Relaxed structures from a DFT study of gaseous PH2I; name: iodophosphine

They can include metastable forms and fragments. An ion may have rearranged or come apart. Learned potentials proposed many of the starting structures.

The neutral form of PH2I (2 H, 1 I and 1 P atoms, singlet), relaxed in ωB97X-D3(BJ):
4
pbc="F F F"
P -0.416 0.151 0.568
H 0.838 0.803 0.628
H -0.808 0.86 -0.591
I 0.386 -1.814 -0.605

The cation of PH2I (2 H, 1 I and 1 P atoms, charge +1, doublet), relaxed in ωB97X-D3(BJ):
4
pbc="F F F"
P -0.26 0.066 0.382
H 0.863 0.754 0.871
H -0.993 0.949 -0.429
I 0.39 -1.77 -0.824

The anion of PH2I (2 H, 1 I and 1 P atoms, charge -1, doublet), relaxed in ωB97X-D3(BJ):
4
pbc="F F F"
P -0.561 0.432 0.679
H 0.791 0.86 0.665
H -0.783 0.881 -0.647
I 0.553 -2.173 -0.697
